Relaxed structures: Fm-3m Ir(111) on F-43m AlAs(111)A

9 cells of Ir(111) on 4 of AlAs(111)A, with [1-10] along [10-1]; the film is strained by −1.4% and −1.4% in the plane and +0.9% along its normal. The learned potential PET-MAD placed the film on the substrate, for up to three pairs of terminations. DFT then relaxed up to 6 Å on each side of the interface, with the rest of the substrate held and the rest of the film rigid, and the same atoms of each slab alone.

The interface (Al28As28Ir54), relaxed in r2SCAN+rVV10:
110
Lattice="8.0146 0 0 4.0073 6.9409 0 0 0 48" pbc="T T F"
Al 8.012 4.636 6.889
As 4.006 2.316 7.653
As 8.014 2.434 7.886
As 6.104 5.73 7.889
As 9.919 5.732 7.887
Al 8.009 0.007 8.39
Al 4.006 0.179 8.775
Al 2.153 3.388 8.772
Al 5.858 3.384 8.772
As 0 0 10.967
As 4.008 0.005 11.2
As 2.009 3.467 11.197
As 6.006 3.466 11.198
Al 2.004 1.157 11.947
Al 6.011 1.157 11.947
Al 4.007 4.627 11.947
Al 8.015 4.627 11.947
As 2.004 1.157 14.401
As 6.011 1.157 14.401
As 4.007 4.627 14.401
As 8.015 4.627 14.401
Al 4.007 2.314 15.219
Al 8.015 2.314 15.219
Al 6.011 5.784 15.219
Al 10.018 5.784 15.219
As 4.007 2.314 17.673
As 8.015 2.314 17.673
As 6.011 5.784 17.673
As 10.018 5.784 17.673
Al 0 0 18.491
Al 4.007 0 18.491
Al 2.004 3.47 18.491
Al 6.011 3.47 18.491
As 0 0 20.945
As 4.007 0 20.945
As 2.004 3.47 20.945
As 6.011 3.47 20.945
Al 2.004 1.157 21.763
Al 6.011 1.157 21.763
Al 4.007 4.627 21.763
Al 8.015 4.627 21.763
As 1.952 1.153 24.228
As 6.037 1.155 24.163
As 3.997 4.687 24.23
As 7.979 4.659 24.285
Al 4.018 2.318 24.793
Al 7.969 2.337 25.097
Al 9.987 5.831 25.09
Al 5.988 5.81 25.193
As 4.12 2.224 27.193
As 8.367 1.73 27.45
As 10.672 5.756 27.441
Al 6.286 2.973 27.969
Al 2.073 3.428 28.022
As 6.022 5.749 28.035
Al 8.559 6.921 27.97
Ir 7.476 1.825 29.917
Ir 4.749 1.857 29.941
Ir 10.146 6.443 29.911
Ir 6.098 4.182 30.047
Ir 7.422 6.46 30.043
Ir 2.1 1.838 30.122
Ir 3.428 4.147 30.135
Ir 8.767 4.162 30.12
Ir 4.764 6.468 30.089
Ir 4.773 0.312 32.227
Ir 7.426 0.32 32.232
Ir 6.105 2.616 32.222
Ir 2.087 0.307 32.326
Ir 3.433 2.618 32.283
Ir 8.766 2.623 32.278
Ir 4.77 4.944 32.314
Ir 7.436 4.939 32.321
Ir 10.106 4.946 32.282
Ir 0.759 1.094 34.494
Ir 3.445 1.093 34.491
Ir 6.111 1.094 34.495
Ir 2.101 3.404 34.498
Ir 4.772 3.395 34.493
Ir 7.443 3.396 34.487
Ir 3.432 5.721 34.499
Ir 6.109 5.719 34.524
Ir 8.789 5.724 34.49
Ir 2.095 1.857 36.733
Ir 4.767 1.857 36.733
Ir 7.439 1.857 36.733
Ir 3.431 4.17 36.733
Ir 6.103 4.17 36.733
Ir 8.774 4.17 36.733
Ir 4.767 6.484 36.733
Ir 7.439 6.484 36.733
Ir 10.11 6.484 36.733
Ir 2.098 0.316 38.947
Ir 4.77 0.316 38.947
Ir 7.442 0.316 38.947
Ir 3.434 2.629 38.947
Ir 6.106 2.629 38.947
Ir 8.777 2.629 38.947
Ir 4.77 4.943 38.947
Ir 7.442 4.943 38.947
Ir 10.113 4.943 38.947
Ir 0.764 1.087 41.133
Ir 3.435 1.087 41.133
Ir 6.107 1.087 41.133
Ir 2.099 3.4 41.133
Ir 4.771 3.4 41.133
Ir 7.442 3.4 41.133
Ir 3.435 5.714 41.133
Ir 6.107 5.714 41.133
Ir 8.778 5.714 41.133

The strained slab of Fm-3m Ir(111) alone (Ir54), relaxed in r2SCAN+rVV10:
54
Lattice="8.0146 0 0 4.0073 6.9409 0 0 0 25.6" pbc="T T F"
Ir 2.1 1.857 7.279
Ir 4.772 1.857 7.279
Ir 7.444 1.857 7.28
Ir 3.436 4.171 7.279
Ir 6.108 4.171 7.28
Ir 8.779 4.171 7.28
Ir 4.772 6.484 7.279
Ir 7.444 6.484 7.28
Ir 10.115 6.484 7.28
Ir 2.107 0.319 9.467
Ir 4.779 0.32 9.467
Ir 7.45 0.319 9.467
Ir 3.443 2.633 9.467
Ir 6.114 2.633 9.467
Ir 8.786 2.633 9.467
Ir 4.779 4.947 9.467
Ir 7.45 4.947 9.467
Ir 10.122 4.947 9.467
Ir 0.79 1.102 11.693
Ir 3.462 1.102 11.693
Ir 6.133 1.103 11.693
Ir 2.126 3.416 11.693
Ir 4.798 3.416 11.693
Ir 7.469 3.416 11.693
Ir 3.462 5.73 11.693
Ir 6.133 5.73 11.693
Ir 8.805 5.73 11.693
Ir 2.1 1.86 13.924
Ir 4.771 1.86 13.924
Ir 7.443 1.86 13.924
Ir 3.436 4.174 13.924
Ir 6.107 4.174 13.924
Ir 8.779 4.174 13.924
Ir 4.771 6.487 13.924
Ir 7.443 6.487 13.924
Ir 10.115 6.487 13.924
Ir 2.103 0.319 16.139
Ir 4.775 0.319 16.139
Ir 7.446 0.319 16.139
Ir 3.439 2.633 16.139
Ir 6.11 2.633 16.139
Ir 8.782 2.633 16.139
Ir 4.775 4.947 16.139
Ir 7.446 4.947 16.139
Ir 10.118 4.947 16.139
Ir 0.768 1.09 18.324
Ir 3.44 1.09 18.324
Ir 6.111 1.09 18.324
Ir 2.104 3.404 18.324
Ir 4.776 3.404 18.324
Ir 7.447 3.404 18.324
Ir 3.44 5.717 18.324
Ir 6.111 5.717 18.324
Ir 8.783 5.717 18.324
